Relaxed structures: R-3m KPrO2(0001) on Fd-3m Ge(111)

4 cells of KPrO2(0001) on 3 of Ge(111), with [11-20] along [1-21]; the film is strained by −5.0% and −5.0% in the plane and +3.6% along its normal. The learned potential PET-MAD placed the film on the substrate, for up to three pairs of terminations. DFT then relaxed up to 6 Å on each side of the interface, with the rest of the substrate held and the rest of the film rigid, and the same atoms of each slab alone.

The interface (42 Ge, 3 H, 12 K, 24 O and 12 Pr atoms), relaxed in r2SCAN+rVV10:
93
Lattice="0 6.9296 0 -6.0012 -3.4648 0 0 0 57.6" pbc="T T F"
H -5.991 1.156 6.801
H -1.99 1.156 6.801
H -3.99 4.621 6.801
Ge -5.992 1.157 8.342
Ge -1.992 1.157 8.342
Ge -3.992 4.622 8.342
Ge -5.993 -1.153 9.122
Ge -3.993 2.312 9.122
Ge -1.992 5.776 9.122
Ge -5.994 -1.154 11.567
Ge -3.993 2.311 11.567
Ge -1.993 5.775 11.567
Ge -3.994 0.001 12.389
Ge -5.994 3.465 12.389
Ge -1.993 3.465 12.389
Ge -4.001 0 14.838
Ge 0 0 14.838
Ge -2 3.465 14.838
Ge -4.001 -2.31 15.655
Ge -2 1.155 15.655
Ge 0 4.62 15.655
Ge -4.001 -2.31 18.105
Ge -2 1.155 18.105
Ge 0 4.62 18.105
Ge -2 -1.155 18.921
Ge -4.001 2.31 18.921
Ge 0 2.31 18.921
Ge -2 -1.155 21.371
Ge -4.001 2.31 21.371
Ge 0 2.31 21.371
Ge -4.001 0 22.188
Ge 0 0 22.188
Ge -2 3.465 22.188
Ge -4 -0.002 24.638
Ge -0.012 -0.001 24.638
Ge -2.007 3.468 24.636
Ge -4.001 -2.306 25.472
Ge -2.009 1.15 25.484
Ge -0.016 4.624 25.466
Ge -5.893 1.087 27.939
Ge -4.118 4.548 27.947
Ge -2 1.278 27.965
Ge -2.01 -1.161 28.199
Ge -4.01 2.307 29.034
Ge -0.011 2.316 29.036
K -5.027 -2.889 31.965
K -5.024 0.584 31.966
O -3.935 -1.154 33.678
O -3.942 2.311 33.698
O -0.711 0.573 33.871
O -0.71 4.051 33.871
Pr -2.803 0.578 34.838
Pr -2.803 4.045 34.836
Pr -5.803 -1.152 35.158
Pr -5.802 2.313 35.177
O -1.876 2.312 36.263
O -1.88 5.777 36.272
O -4.73 0.577 36.392
O -4.729 4.05 36.392
K -3.793 -1.152 38.231
K -0.792 0.58 38.231
K -3.793 2.313 38.231
K -0.792 4.045 38.231
O -5.794 -1.151 40.141
O -2.793 0.582 40.141
O -5.794 2.314 40.141
O -2.793 4.046 40.141
Pr -4.793 0.58 41.447
Pr -1.793 2.312 41.447
Pr -4.793 4.045 41.447
Pr -1.793 5.777 41.447
O -3.793 -1.152 42.754
O -0.793 0.58 42.754
O -3.793 2.313 42.754
O -0.793 4.045 42.754
K -5.793 -1.152 44.663
K -2.793 0.58 44.663
K -5.793 2.313 44.663
K -2.793 4.045 44.663
O -4.849 0.58 46.478
O -4.849 4.045 46.478
O -1.716 2.311 46.603
O -1.716 5.776 46.603
Pr -3.79 -1.155 47.707
Pr -3.79 2.31 47.707
Pr -0.785 0.578 48.039
Pr -0.785 4.043 48.039
O -2.861 0.578 49.028
O -2.861 4.043 49.028
O -5.663 -1.154 49.25
O -5.663 2.311 49.25
K -4.565 0.579 50.86
K -4.565 4.044 50.86

The strained slab of R-3m KPrO2(0001) alone (12 K, 24 O and 12 Pr atoms), relaxed in r2SCAN+rVV10:
48
Lattice="0 6.9296 0 -6.0012 -3.4648 0 0 0 32" pbc="T T F"
K -5.017 -2.885 6.646
K -5.017 0.58 6.646
O -3.94 -1.152 8.187
O -3.94 2.313 8.187
O -0.722 0.58 8.393
O -0.722 4.045 8.393
Pr -2.801 0.58 9.415
Pr -2.801 4.045 9.415
Pr -5.808 -1.152 9.732
Pr -5.808 2.313 9.732
O -1.885 2.313 10.807
O -1.885 5.778 10.807
O -4.739 0.581 10.934
O -4.739 4.045 10.934
K -3.797 -1.152 12.786
K -0.796 0.58 12.786
K -3.797 2.312 12.786
K -0.796 4.045 12.786
O -5.798 -1.151 14.696
O -2.797 0.581 14.696
O -5.798 2.314 14.696
O -2.797 4.046 14.696
Pr -4.797 0.58 16.002
Pr -1.796 2.312 16.002
Pr -4.797 4.045 16.002
Pr -1.796 5.777 16.002
O -3.797 -1.152 17.308
O -0.796 0.58 17.308
O -3.797 2.313 17.308
O -0.796 4.045 17.308
K -5.797 -1.152 19.217
K -2.796 0.58 19.217
K -5.797 2.312 19.217
K -2.796 4.045 19.217
O -4.852 0.58 21.032
O -4.852 4.045 21.032
O -1.72 2.311 21.157
O -1.72 5.776 21.157
Pr -3.794 -1.155 22.261
Pr -3.794 2.31 22.261
Pr -0.789 0.578 22.594
Pr -0.789 4.043 22.594
O -2.865 0.578 23.582
O -2.865 4.043 23.582
O -5.666 -1.154 23.805
O -5.666 2.311 23.805
K -4.568 0.579 25.415
K -4.568 4.044 25.415
